Relaxed point defects in CaSnAlN3 (R3m)

Each is one defect in a periodic cell, named by the atoms that it adds and removes. Nearby atoms may have rearranged, and its site needn't be the most stable one. Unless it was free, the lattice is the bulk crystal's, which may come from another functional.

One interstitial Sn atom (Al9Ca9N27Sn10, charge +2), loosely relaxed in r2SCAN:
55
Lattice="-1.6186 -4.6726 8.1375 -3.2373 -3.7381 -8.1375 4.8559 -8.4107 0" pbc="T T T"
Ca 1.632 -10.241 -6.441
Ca -1.625 -4.689 -6.353
N -0.026 -11.171 -4.941
N -1.605 -8.428 -4.932
N -3.231 -5.621 -4.876
N -1.642 -2.812 -4.858
Sn 1.54 -12.172 -3.796
Sn -0.031 -9.306 -3.773
Sn -1.608 -6.591 -3.72
N 1.559 -10.181 -2.656
N 0.036 -13.06 -2.582
N -1.611 -10.262 -2.574
N -3.223 -7.494 -2.569
N 0.009 -7.487 -2.584
N -1.566 -4.742 -2.575
Sn 2.922 -11.371 -1.314
Al 1.007 -9.956 -0.896
Al 0.026 -13.063 -0.756
Al 3.269 -7.463 -0.762
Al -1.619 -5.349 -0.834
Al -1.681 -10.279 -0.734
Al -3.265 -7.533 -0.731
Al 0.022 -7.473 -0.743
Al 1.659 -4.668 -0.749
Al 0.257 -1.736 -0.581
N 0.04 -16.735 -0.015
N -3.133 -11.226 -0.014
N -0.116 -11.163 -0.001
N -1.614 -8.403 -0.032
N 1.57 -8.37 -0.041
N -3.244 -5.726 0.009
N 0.027 -5.694 -0.018
N -1.058 -2.518 0.455
Ca 1.753 -12.052 1.584
Ca -1.577 -12.135 1.689
Ca 3.232 -9.271 1.74
Ca 1.608 -6.55 1.706
Ca -0.004 -9.339 1.801
Ca -1.643 -6.577 1.803
Ca 0.077 -3.791 1.762
N 0.041 -13.025 3.141
N -1.628 -10.28 3.21
N 1.624 -10.258 3.223
N -1.603 -4.696 3.246
N -0.024 -7.446 3.272
Sn 1.607 -13.942 4.396
Sn 0.026 -11.217 4.471
Sn 3.241 -11.209 4.489
Sn -1.575 -8.449 4.463
Sn 1.622 -8.41 4.518
Sn 0.005 -5.605 4.488
N 1.634 -12.152 5.551
N 0.007 -9.354 5.563
N -1.823 -6.66 5.735
N 1.635 -10.277 8.099

One interstitial Sn atom (Al9Ca9N27Sn10, charge +3, atomic moments summing to 0.7 μB), loosely relaxed in r2SCAN:
55
Lattice="-1.6186 -4.6726 8.1375 -3.2373 -3.7381 -8.1375 4.8559 -8.4107 0" pbc="T T T"
Ca 1.629 -10.244 -6.444
Ca 0.037 -7.462 -6.435
Ca -1.599 -4.671 -6.349
N -0.027 -11.171 -4.94
N -1.61 -8.425 -4.93
N -3.231 -5.628 -4.909
N -0.016 -5.612 -4.901
N -1.643 -2.808 -4.839
Sn 1.516 -12.19 -3.847
Sn -0.039 -9.31 -3.76
Sn -1.615 -6.596 -3.72
N 0.044 -13.061 -2.593
N -1.607 -10.265 -2.571
N 1.587 -10.21 -2.606
N -3.223 -7.489 -2.572
N 0.004 -7.491 -2.576
N -1.577 -4.709 -2.543
Sn -1.877 -2.917 -1.481
Al 1.015 -9.93 -0.864
Al 0.014 -13.076 -0.766
Al 3.269 -7.458 -0.756
Al -1.6 -5.329 -0.805
Al -1.676 -10.28 -0.732
Al -3.259 -7.529 -0.733
Al 0.02 -7.466 -0.733
Al 1.661 -4.67 -0.741
Al 0.253 -1.74 -0.577
N -1.595 -14.012 -0.038
N -3.146 -11.217 0.007
N -0.08 -11.179 -0.014
N -1.61 -8.403 -0.025
N 1.574 -8.358 -0.026
N -4.811 -8.344 0.005
N -3.241 -5.693 -0.004
N 0.036 -5.688 -0.007
N -1.178 -2.593 0.372
Ca 1.723 -12.07 1.62
Ca 3.21 -9.284 1.721
Ca 1.61 -6.544 1.711
Ca -0.004 -9.341 1.815
Ca -1.636 -6.576 1.807
Ca 0.064 -3.79 1.753
N 0.019 -13.046 3.175
N 1.62 -10.265 3.233
N -1.6 -4.692 3.24
N -0.019 -7.445 3.269
Sn 1.614 -13.922 4.373
Sn -1.549 -8.454 4.442
Sn 0.021 -11.218 4.495
Sn 3.238 -11.213 4.49
Sn 1.619 -8.411 4.522
Sn 0.01 -5.604 4.485
N 1.635 -12.159 5.558
N 0.007 -9.351 5.573
N -1.787 -6.643 5.722

N in place of one Ca atom (Al9Ca8N28Sn9, charge +1), loosely relaxed in r2SCAN:
54
Lattice="-1.6186 -4.6726 8.1375 -3.2373 -3.7381 -8.1375 4.8559 -8.4107 0" pbc="T T T"
N -1.624 -6.545 -8.095
Ca 1.632 -10.351 -6.526
Ca -0.043 -7.45 -6.508
Ca -1.615 -4.678 -6.39
N 0.029 -11.166 -4.915
N -1.551 -8.419 -4.918
N -3.248 -5.62 -4.944
Sn 1.621 -12.168 -3.669
Sn -1.615 -6.555 -3.664
Sn -0.101 -9.417 -3.53
N 0.02 -13.086 -2.567
N -1.668 -10.311 -2.551
N 1.627 -10.246 -2.606
N -3.211 -7.499 -2.589
N 0.055 -7.511 -2.591
N -1.602 -4.684 -2.591
Al -3.22 -7.497 -0.761
Al 0.048 -13.069 -0.723
Al -1.634 -10.283 -0.723
Al 1.616 -10.343 -0.714
Al 0.002 -7.506 -0.71
Al 3.215 -7.512 -0.713
Al -1.67 -4.66 -0.733
Al 1.593 -4.671 -0.671
Al 0.005 -1.897 -0.691
N -0.048 -11.201 -0.107
N -3.248 -5.67 -0.106
N -1.598 -2.796 -0.095
N -1.621 -8.429 -0.029
N 1.612 -8.443 -0.002
N -0.016 -5.626 -0.011
N 3.234 -5.622 -0.002
N -0.006 -0.018 -0.024
Ca 0.045 -9.444 1.738
Ca 1.6 -6.566 1.745
Ca -1.682 -6.468 1.718
Ca -0.156 -3.758 1.739
Ca 3.146 -9.472 1.751
N 1.239 -12.406 2.092
N 0.393 -12.853 2.744
N -1.585 -10.335 3.245
N -0.02 -7.495 3.226
N -3.261 -7.43 3.24
N 1.586 -10.269 3.346
N -1.632 -4.713 3.337
Sn 3.233 -11.228 4.497
Sn -1.609 -8.42 4.49
Sn 1.63 -8.424 4.518
Sn 0.007 -5.614 4.484
Sn 1.759 -14.1 4.651
Sn 0.012 -11.066 4.654
N 1.576 -12.186 5.565
N -0.003 -9.272 5.646
N -1.533 -6.594 5.623

N in place of one Ca atom (Al9Ca8N28Sn9, charge +3), loosely relaxed in r2SCAN:
54
Lattice="-1.6186 -4.6726 8.1375 -3.2373 -3.7381 -8.1375 4.8559 -8.4107 0" pbc="T T T"
Ca -1.631 -4.664 -6.408
N -0.015 -11.207 -4.89
N -1.62 -8.414 -4.896
N -3.282 -5.622 -4.905
Sn 1.626 -12.154 -3.684
Sn -1.622 -6.532 -3.68
Sn -0.086 -9.399 -3.521
N -0.031 -13.055 -2.584
N 1.578 -10.265 -2.585
N -3.238 -7.534 -2.616
N 0.002 -7.523 -2.578
N -1.615 -4.674 -2.602
N -1.635 -10.269 -2.482
Al 0.05 -13.048 -0.694
Al -1.623 -10.277 -0.658
Al 1.613 -10.341 -0.695
Al -3.241 -7.49 -0.747
Al 0.004 -7.489 -0.703
Al 3.243 -7.48 -0.722
Al 1.631 -4.669 -0.704
Al -1.67 -4.642 -0.743
Al 0.01 -1.857 -0.746
N -0.039 -11.193 -0.078
N -3.244 -5.659 -0.132
N -1.577 -2.772 -0.132
N -1.609 -14.016 -0.015
N -1.623 -8.406 -0.006
N 1.621 -8.422 -0.015
N -0.003 -5.606 -0.036
N 1.612 -2.802 -0.007
Ca 0.054 -14.891 1.675
Ca -1.543 -12.136 1.695
Ca 0.025 -9.417 1.696
Ca 3.21 -9.423 1.675
Ca -1.687 -6.474 1.665
Ca 1.616 -6.541 1.706
Ca -0.091 -3.713 1.664
N 1.61 -12.148 2.819
N 0.451 -12.81 2.959
N 1.604 -10.813 2.959
N -2.087 -4.402 2.951
N -1.597 -10.296 3.246
N 0.001 -7.476 3.244
N -3.249 -7.432 3.236
Sn -1.628 -8.413 4.459
Sn 1.613 -14.109 4.612
Sn -0.08 -11.166 4.611
Sn 3.314 -11.162 4.613
Sn 1.622 -8.31 4.618
Sn 0.091 -5.659 4.569
N 1.618 -12.148 5.528
N -1.569 -6.509 5.523
N 0.041 -9.324 5.559
N -1.621 -4.67 8.102

N in place of one Ca atom (Al9Ca8N28Sn9, charge -1, atomic moments summing to 1.4 μB), loosely relaxed in r2SCAN:
54
Lattice="-1.6186 -4.6726 8.1375 -3.2373 -3.7381 -8.1375 4.8559 -8.4107 0" pbc="T T T"
Ca -1.624 -4.708 -6.408
N -0.03 -11.266 -4.93
N -1.624 -8.397 -4.943
N -3.275 -5.628 -4.919
N 1.569 -8.447 -4.793
Sn 1.616 -12.176 -3.667
Sn -1.619 -6.57 -3.67
Sn 0.01 -9.373 -3.622
N -0.028 -13.13 -2.598
N -1.637 -10.26 -2.587
N 1.622 -10.332 -2.556
N -1.614 -4.708 -2.598
N -3.188 -7.523 -2.547
N -0.047 -7.508 -2.519
Al -1.633 -10.302 -0.753
Al 0.012 -1.905 -0.777
Al 0.037 -13.07 -0.73
Al 1.623 -10.387 -0.698
Al -3.227 -7.49 -0.723
Al -0.013 -7.483 -0.694
Al 3.244 -7.487 -0.702
Al -1.661 -4.654 -0.744
Al 1.629 -4.679 -0.711
N -0.077 -11.218 -0.159
N -3.243 -5.653 -0.096
N -1.547 -2.805 -0.147
N -1.609 -14.03 0.002
N -1.628 -8.428 0.003
N 1.614 -8.422 -0.005
N -0.01 -5.613 -0.012
Ca -1.472 -12.15 1.739
Ca -0.029 -9.367 1.659
Ca 3.259 -9.37 1.657
Ca 1.615 -6.526 1.745
Ca -1.692 -6.433 1.743
Ca -0.157 -3.735 1.727
Ca 0.058 -14.848 1.751
N 1.608 -10.973 2.131
N -1.597 -10.305 3.226
N -3.247 -7.507 3.19
N 0.009 -7.533 3.197
N 1.599 -10.436 3.297
N -1.6 -4.7 3.323
Sn 1.616 -14.035 4.483
Sn -1.611 -8.441 4.47
Sn 1.617 -8.362 4.545
Sn -0.004 -5.621 4.464
Sn -0.059 -11.305 4.588
Sn 3.298 -11.308 4.575
N -1.588 -6.581 5.535
N 1.621 -12.17 5.604
N 0.032 -9.383 5.566
N 0.001 -7.489 8.097
N -1.612 -4.691 8.115

N in place of one Ca atom (Al9Ca8N28Sn9, charge -3), loosely relaxed in r2SCAN:
54
Lattice="-1.6186 -4.6726 8.1375 -3.2373 -3.7381 -8.1375 4.8559 -8.4107 0" pbc="T T T"
Ca -1.601 -4.684 -6.379
Ca 1.567 -10.273 -6.316
N -0.05 -11.238 -4.868
N -1.602 -8.37 -4.936
N -3.248 -5.589 -4.905
N -1.645 -2.808 -4.906
N 1.548 -8.437 -4.719
Sn -1.6 -6.545 -3.652
Sn 1.612 -12.148 -3.606
Sn 0.002 -9.334 -3.568
N -1.652 -10.253 -2.567
N -3.2 -7.498 -2.586
N -1.562 -4.654 -2.612
N 0.024 -13.072 -2.469
N 1.639 -10.295 -2.516
N -0.016 -7.443 -2.489
Al -3.211 -7.564 -0.774
Al -1.564 -4.608 -0.773
Al -1.624 -10.256 -0.728
Al 1.619 -10.322 -0.679
Al -0.021 -7.454 -0.662
Al 3.24 -7.456 -0.672
Al 1.641 -4.652 -0.683
Al 0.008 -1.862 -0.737
Al 0.124 -13.01 -0.574
N -3.059 -5.734 -0.382
N -0.061 -11.087 -0.096
N -1.557 -2.763 -0.099
N -3.233 -11.191 -0.013
N -4.837 -8.414 -0.004
N -1.631 -8.427 0.003
N 1.622 -8.401 0.045
N 0.013 -5.565 0.023
N 3.209 -5.61 0.021
N 1.271 -13.4 0.93
Ca -1.842 -6.298 1.686
Ca -1.352 -12.184 1.752
Ca 3.159 -9.468 1.783
Ca 0.033 -9.391 1.768
Ca 1.578 -6.515 1.795
Ca -0.108 -3.731 1.766
N -1.613 -10.288 3.219
N -0.046 -7.465 3.205
N 1.6 -10.237 3.344
N -1.588 -4.65 3.348
Sn 1.614 -13.98 4.484
Sn 0.021 -11.224 4.525
Sn 3.222 -11.216 4.532
Sn -1.602 -8.378 4.465
Sn -0.02 -5.602 4.465
Sn 1.635 -8.421 4.557
N 1.626 -12.144 5.644
N -0.014 -9.331 5.615
N -1.607 -6.537 5.577

N in place of one Ca atom (Al9Ca8N28Sn9, charge -5), loosely relaxed in r2SCAN:
54
Lattice="-1.6186 -4.6726 8.1375 -3.2373 -3.7381 -8.1375 4.8559 -8.4107 0" pbc="T T T"
N 0.035 -9.376 -8.085
Ca 1.656 -10.242 -6.356
Ca -1.632 -4.716 -6.406
N -1.591 -8.348 -4.977
N 0.014 -11.212 -4.851
N -3.257 -5.612 -4.945
N 1.594 -8.484 -4.721
Sn -1.6 -6.575 -3.701
Sn 1.625 -12.169 -3.644
Sn 0.047 -9.352 -3.55
N -1.695 -10.187 -2.63
N -3.218 -7.491 -2.603
N -1.59 -4.73 -2.61
N 0.095 -13.15 -2.54
N 0 -7.45 -2.509
N 1.637 -10.365 -2.425
Al -1.737 -10.259 -0.795
Al -3.235 -7.494 -0.772
Al -1.609 -4.691 -0.752
Al 0.038 -1.88 -0.783
Al 0.038 -13.12 -0.724
Al 0.033 -7.475 -0.667
Al 3.219 -7.511 -0.645
Al 1.64 -4.64 -0.614
Al 1.552 -10.726 -0.489
N -0.371 -11.334 -0.443
N -1.373 -2.895 -0.269
N -3.218 -5.707 -0.109
N -1.65 -8.414 -0.044
N 1.592 -2.762 0
N 1.609 -8.276 0.062
N -0.007 -5.62 0.051
N 1.403 -11.194 1.288
Ca -1.157 -12.065 1.696
Ca 2.984 -9.642 1.707
Ca 0.107 -9.457 1.706
Ca -1.692 -6.457 1.739
Ca -0.183 -3.712 1.697
Ca 1.653 -6.533 1.812
N -1.602 -10.273 3.235
N -3.243 -7.495 3.217
N -0.031 -7.468 3.202
N -1.633 -4.692 3.296
N 1.594 -10.107 3.565
Sn -0.02 -5.579 4.392
Sn 0.047 -11.205 4.535
Sn 3.201 -11.233 4.471
Sn -1.585 -8.414 4.487
Sn 1.608 -14.018 4.562
Sn 1.645 -8.384 4.661
N -1.564 -6.531 5.528
N 1.635 -12.166 5.661
N -0.048 -9.321 5.704
N -1.597 -4.69 8.094

N in place of one Ca atom (Al9Ca8N28Sn9, charge +2, atomic moments summing to 0.7 μB), loosely relaxed in r2SCAN:
54
Lattice="-1.6186 -4.6726 8.1375 -3.2373 -3.7381 -8.1375 4.8559 -8.4107 0" pbc="T T T"
Ca -1.632 -4.665 -6.403
N -0.016 -11.207 -4.896
N -1.62 -8.414 -4.901
N -3.278 -5.62 -4.912
Sn 1.628 -12.154 -3.683
Sn -1.622 -6.529 -3.68
Sn -0.082 -9.398 -3.519
N -0.024 -13.064 -2.587
N 1.591 -10.266 -2.587
N -3.239 -7.526 -2.62
N 0.005 -7.514 -2.584
N -1.615 -4.675 -2.593
N -1.636 -10.269 -2.483
Al -3.24 -7.486 -0.756
Al 0.007 -1.86 -0.755
Al 0.05 -13.05 -0.703
Al -1.623 -10.277 -0.659
Al 1.616 -10.338 -0.703
Al -0.001 -7.489 -0.713
Al 3.249 -7.481 -0.702
Al 1.629 -4.665 -0.714
Al -1.667 -4.644 -0.738
N -0.038 -11.193 -0.086
N -3.244 -5.659 -0.133
N -1.577 -2.773 -0.133
N -1.612 -14.01 -0.008
N -1.626 -8.406 -0.012
N 1.615 -8.421 -0.007
N 0.002 -5.609 -0.034
Ca 0.055 -14.877 1.683
Ca -1.53 -12.136 1.703
Ca 0.032 -9.429 1.703
Ca 3.201 -9.431 1.685
Ca -1.689 -6.466 1.67
Ca 1.615 -6.541 1.708
Ca -0.101 -3.717 1.67
N 1.61 -12.145 2.701
N 0.41 -12.83 3.025
N 1.603 -10.763 3.024
N -2.051 -4.426 3.02
N -1.604 -10.29 3.241
N 0 -7.477 3.238
N -3.25 -7.437 3.226
Sn -1.634 -8.414 4.458
Sn 1.614 -14.06 4.58
Sn -0.036 -11.193 4.582
Sn 3.273 -11.188 4.58
Sn 1.623 -8.312 4.619
Sn 0.086 -5.657 4.568
N -1.577 -6.513 5.518
N 1.621 -12.149 5.58
N 0.034 -9.33 5.552
N -0.008 -7.473 8.125
N -1.611 -4.677 8.107

N in place of one Ca atom (Al9Ca8N28Sn9, charge -2, atomic moments summing to 0.7 μB), loosely relaxed in r2SCAN:
54
Lattice="-1.6186 -4.6726 8.1375 -3.2373 -3.7381 -8.1375 4.8559 -8.4107 0" pbc="T T T"
Ca 0.082 -7.489 -6.394
Ca -1.599 -4.714 -6.41
N -0.02 -11.234 -4.928
N -1.661 -8.394 -4.946
N -3.261 -5.616 -4.916
N -1.643 -2.834 -4.942
N 1.559 -8.449 -4.807
Sn 1.605 -12.182 -3.655
Sn -1.637 -6.579 -3.677
Sn 0.002 -9.376 -3.621
N -0.02 -13.113 -2.565
N -1.643 -10.28 -2.59
N -3.216 -7.512 -2.556
N -1.616 -4.721 -2.605
N 1.616 -10.329 -2.544
N -0.044 -7.506 -2.525
Al -1.623 -10.297 -0.753
Al -1.65 -4.669 -0.758
Al 0.023 -1.91 -0.786
Al 0.036 -13.062 -0.714
Al 1.631 -10.391 -0.665
Al -3.23 -7.489 -0.733
Al -0.009 -7.503 -0.694
Al 3.232 -7.482 -0.7
Al 1.604 -4.669 -0.708
N -1.533 -2.813 -0.216
N -0.082 -11.223 -0.134
N -3.237 -5.653 -0.098
N -1.629 -8.434 -0.011
N 1.617 -8.405 -0.007
N -0.019 -5.621 -0.011
N 3.236 -5.614 0.007
Ca 3.305 -9.31 1.65
Ca 0.069 -14.829 1.749
Ca 0.083 -9.474 1.726
Ca -1.67 -6.485 1.746
Ca -0.345 -3.683 1.731
Ca 1.59 -6.519 1.755
N 1.858 -10.881 2.064
N -1.614 -10.312 3.224
N -0.006 -7.53 3.202
N -1.621 -4.742 3.335
N 1.639 -10.414 3.351
Sn 1.613 -14.034 4.498
Sn -1.616 -8.451 4.469
Sn 1.618 -8.398 4.518
Sn -0.012 -5.622 4.463
Sn -0.044 -11.3 4.553
Sn 3.244 -11.286 4.553
N -1.585 -6.592 5.533
N 1.602 -12.183 5.621
N 0.018 -9.388 5.576
N 0.005 -7.481 8.097
N -1.602 -4.687 8.099

N in place of one Ca atom (Al9Ca8N28Sn9, charge -4, atomic moments summing to 0.7 μB), loosely relaxed in r2SCAN:
54
Lattice="-1.6186 -4.6726 8.1375 -3.2373 -3.7381 -8.1375 4.8559 -8.4107 0" pbc="T T T"
N 0.036 -9.375 -8.099
Ca 1.664 -10.219 -6.358
Ca -1.642 -4.7 -6.396
N -1.574 -8.366 -4.957
N 0.02 -11.236 -4.885
N -3.247 -5.616 -4.941
N 1.587 -8.489 -4.721
Sn -1.591 -6.571 -3.672
Sn 1.62 -12.167 -3.636
Sn 0.039 -9.359 -3.555
N 0.073 -13.152 -2.553
N -1.683 -10.218 -2.631
N -3.211 -7.496 -2.588
N -1.591 -4.71 -2.584
N 0.011 -7.456 -2.509
N 1.651 -10.353 -2.44
Al -1.72 -10.258 -0.799
Al -3.228 -7.493 -0.758
Al 0.023 -1.884 -0.761
Al 0.048 -13.125 -0.731
Al 0.035 -7.481 -0.676
Al 3.234 -7.519 -0.654
Al -1.611 -4.677 -0.725
Al 1.656 -4.653 -0.651
Al 1.552 -10.599 -0.515
N -0.301 -11.307 -0.449
N -1.433 -2.862 -0.162
N -3.213 -5.696 -0.11
N -1.643 -8.42 -0.033
N 1.618 -8.35 0.049
N 0.016 -5.621 0.039
N 1.112 -11.239 1.261
Ca -1.173 -12.062 1.702
Ca 2.994 -9.666 1.72
Ca 0.029 -9.368 1.731
Ca -1.697 -6.428 1.742
Ca -0.053 -3.741 1.723
Ca 1.67 -6.537 1.806
N -1.616 -10.267 3.246
N -3.241 -7.49 3.221
N -0.025 -7.458 3.207
N -1.616 -4.671 3.28
N 1.606 -10.167 3.495
Sn -0.016 -5.587 4.417
Sn 1.612 -14.015 4.549
Sn 0.049 -11.22 4.519
Sn 3.219 -11.243 4.486
Sn -1.592 -8.411 4.498
Sn 1.653 -8.405 4.597
N -1.577 -6.537 5.549
N 1.639 -12.168 5.654
N -0.017 -9.328 5.663
N -0.013 -7.446 8.125
N -1.6 -4.695 8.116

N in place of one Al atom (Al8Ca9N28Sn9, charge +2), loosely relaxed in r2SCAN:
54
Lattice="-1.6186 -4.6726 8.1375 -3.2373 -3.7381 -8.1375 4.8559 -8.4107 0" pbc="T T T"
Ca 1.653 -10.381 -6.461
Ca -0.018 -7.52 -6.377
Ca -1.582 -4.724 -6.391
N 0.001 -11.216 -4.914
N -1.634 -8.439 -4.908
N -0.028 -5.663 -4.897
N -3.237 -5.6 -4.923
Sn 1.621 -12.153 -3.678
Sn -0.011 -9.376 -3.619
Sn -1.617 -6.574 -3.6
N 0.007 -13.106 -2.573
N -1.618 -4.677 -2.571
N -1.618 -10.31 -2.546
N 1.636 -10.271 -2.549
N -3.268 -7.482 -2.549
N 0.037 -7.504 -2.538
Al 0.304 -12.936 -0.809
Al 1.336 -4.55 -0.786
Al -1.616 -10.318 -0.714
Al 1.623 -10.21 -0.697
Al -3.237 -7.582 -0.698
Al 0.002 -7.587 -0.686
Al -1.616 -4.659 -0.727
Al 0.002 -1.803 -0.683
N 3.197 -5.67 -0.103
N -0.009 -11.282 0.004
N 3.235 -11.215 0.007
N -1.619 -8.453 -0.016
N -3.218 -5.599 -0.006
N -0.033 -5.609 -0.003
N 1.627 -2.873 0.003
N -4.636 -8.53 0.152
N 1.397 -8.539 0.166
Ca 3.246 -9.261 1.59
Ca -1.618 -6.563 1.713
Ca 1.558 -6.641 1.744
Ca 1.632 -12.131 1.769
Ca -0.035 -9.39 1.765
Ca -0.012 -3.737 1.765
N -3.236 -7.492 3.216
N 0.033 -13.088 3.298
N -0.04 -7.499 3.254
N -1.678 -4.66 3.327
N 1.608 -10.348 3.368
Sn 1.618 -14.149 4.419
Sn -0.117 -11.187 4.423
Sn 3.357 -11.159 4.396
Sn -1.619 -8.41 4.503
Sn 1.613 -8.418 4.517
Sn 0.004 -5.63 4.533
N -0.006 -9.386 5.581
N -1.638 -6.527 5.603
N 1.64 -11.887 6.251
N 1.597 -11.23 7.19

N in place of one Al atom (Al8Ca9N28Sn9, charge -2), loosely relaxed in r2SCAN:
54
Lattice="-1.6186 -4.6726 8.1375 -3.2373 -3.7381 -8.1375 4.8559 -8.4107 0" pbc="T T T"
Ca 1.542 -10.298 -6.598
Ca -0.008 -7.423 -6.359
Ca -1.587 -4.683 -6.357
N -0.014 -11.207 -4.937
N -1.644 -8.399 -4.895
N -3.268 -5.593 -4.906
N -0.009 -5.596 -4.826
Sn 1.594 -12.159 -3.656
Sn 0.001 -9.351 -3.658
Sn -1.627 -6.546 -3.601
N -1.61 -10.275 -2.561
N 1.591 -10.315 -2.572
N -1.629 -4.665 -2.55
N -0.015 -13.084 -2.546
N -3.254 -7.48 -2.541
N 0.015 -7.491 -2.531
N 3.264 -8.047 -1.183
Al -0.066 -13.029 -0.694
Al -1.615 -10.261 -0.714
Al 1.595 -10.19 -0.725
Al -3.218 -7.508 -0.688
Al -0.013 -7.513 -0.682
Al -1.623 -4.641 -0.713
Al 1.692 -4.619 -0.68
Al 0.021 -1.769 -0.719
N 1.621 -13.994 -0.004
N -3.239 -11.184 -0.008
N 0.002 -11.181 -0.01
N 3.238 -11.193 0.003
N -1.619 -8.389 -0.009
N -0.009 -5.58 -0.005
N -1.616 -13.698 0.163
N -4.544 -8.518 0.171
N 1.311 -8.524 0.169
Ca 3.231 -9.214 1.509
Ca 1.673 -6.551 1.573
Ca 1.605 -12.115 1.722
Ca -1.612 -6.533 1.735
Ca 0.004 -3.697 1.716
Ca -0.038 -9.357 1.778
N -3.254 -7.48 3.212
N -0.009 -7.459 3.235
N -1.632 -4.635 3.223
N -0.005 -13.048 3.25
N 1.611 -10.283 3.254
Sn 1.604 -14.122 4.426
Sn -0.017 -11.2 4.526
Sn 3.258 -11.183 4.477
Sn -1.604 -8.418 4.544
Sn 1.626 -8.399 4.477
Sn 0.004 -5.608 4.491
N 0.037 -9.351 5.608
N -1.592 -6.559 5.578
N 1.638 -12.429 5.707

N in place of one Al atom (Al8Ca9N28Sn9, charge -4), loosely relaxed in r2SCAN:
54
Lattice="-1.6186 -4.6726 8.1375 -3.2373 -3.7381 -8.1375 4.8559 -8.4107 0" pbc="T T T"
Ca 1.512 -10.301 -6.598
Ca 0.002 -7.392 -6.307
Ca -1.611 -4.69 -6.338
N -0.013 -11.228 -4.893
N -1.638 -8.409 -4.887
N 1.57 -8.448 -4.947
N -3.265 -5.619 -4.882
N -1.628 -2.814 -4.894
N -0.011 -5.602 -4.793
Sn 1.594 -12.167 -3.658
Sn 0.004 -9.372 -3.677
Sn -1.625 -6.567 -3.586
N -1.615 -10.299 -2.565
N 1.604 -10.319 -2.558
N -3.244 -7.514 -2.551
N -0.01 -13.103 -2.536
N 0.001 -7.521 -2.534
N -1.63 -4.684 -2.538
Al -0.02 -13.056 -0.692
Al -1.622 -10.296 -0.72
Al 1.548 -10.275 -0.709
Al -3.287 -7.574 -0.704
Al 0.031 -7.579 -0.691
Al -1.625 -4.68 -0.707
Al 1.659 -4.664 -0.678
Al 0.062 -1.853 -0.713
N 3.208 -6.574 -0.13
N -0.011 -11.233 -0.031
N -1.631 -8.429 -0.009
N -3.235 -5.618 -0.016
N -0.01 -5.613 -0.02
N -1.621 -2.819 -0.025
N -4.568 -8.639 0.145
N 1.298 -8.652 0.15
N -1.608 -13.572 0.255
Ca 3.219 -9.147 1.449
Ca 1.707 -6.566 1.536
Ca -1.624 -6.579 1.715
Ca 0.02 -3.724 1.731
Ca 1.612 -12.147 1.774
Ca -0.033 -9.378 1.792
N -1.574 -4.717 3.126
N 1.629 -10.244 3.189
N -0.013 -7.487 3.237
Sn 1.602 -14.051 4.481
Sn 3.212 -11.236 4.507
Sn -1.607 -8.431 4.54
Sn 1.632 -8.431 4.462
Sn 0.004 -5.63 4.457
Sn 0.045 -11.264 4.586
N 1.655 -12.235 5.414
N 0.039 -9.362 5.617
N -1.598 -6.565 5.576
N 0 -7.49 8.112

N in place of one Al atom (Al8Ca9N28Sn9, charge +3, atomic moments summing to 0.7 μB), loosely relaxed in r2SCAN:
54
Lattice="-1.6186 -4.6726 8.1375 -3.2373 -3.7381 -8.1375 4.8559 -8.4107 0" pbc="T T T"
Ca 1.647 -10.35 -6.411
Ca -0.017 -7.518 -6.384
Ca -1.586 -4.726 -6.367
N 0 -11.219 -4.91
N -1.633 -8.434 -4.902
N -0.033 -5.655 -4.918
N -3.245 -5.599 -4.944
N 1.648 -8.414 -4.837
Sn 1.621 -12.16 -3.672
Sn -0.011 -9.375 -3.613
Sn -1.624 -6.564 -3.617
N 0.003 -13.111 -2.571
N 1.633 -10.279 -2.552
N -3.266 -7.482 -2.561
N -1.619 -4.683 -2.573
N -1.62 -10.307 -2.549
N 0.026 -7.499 -2.548
Al 0.302 -12.93 -0.808
Al 1.338 -4.551 -0.791
Al -1.615 -10.311 -0.722
Al 1.623 -10.237 -0.705
Al -3.196 -7.516 -0.727
Al 0 -7.545 -0.705
Al -1.614 -4.667 -0.729
Al -0.003 -1.873 -0.711
N -0.002 -11.261 -0.002
N 3.234 -11.217 -0.002
N -1.626 -8.442 -0.005
N -3.219 -5.609 -0.01
N -0.028 -5.617 -0.006
N 1.615 -2.856 -0.003
N -4.623 -8.536 0.103
N 1.403 -8.536 0.149
Ca 3.223 -9.294 1.648
Ca -1.61 -6.561 1.735
Ca 1.63 -12.138 1.767
Ca -0.024 -9.384 1.777
Ca 1.56 -6.627 1.778
Ca -0.015 -3.752 1.775
N -3.244 -7.5 3.201
N -0.037 -7.502 3.267
N -1.686 -4.661 3.334
N 1.607 -10.349 3.358
Sn 1.612 -14.164 4.417
Sn -0.123 -11.185 4.416
Sn 3.356 -11.154 4.396
Sn -1.63 -8.419 4.497
Sn 1.618 -8.422 4.526
Sn 0 -5.628 4.537
N 0 -9.391 5.576
N -1.638 -6.537 5.591
N 1.647 -11.913 6.297
N 1.616 -11.208 7.198
N 1.597 -10.336 8.051
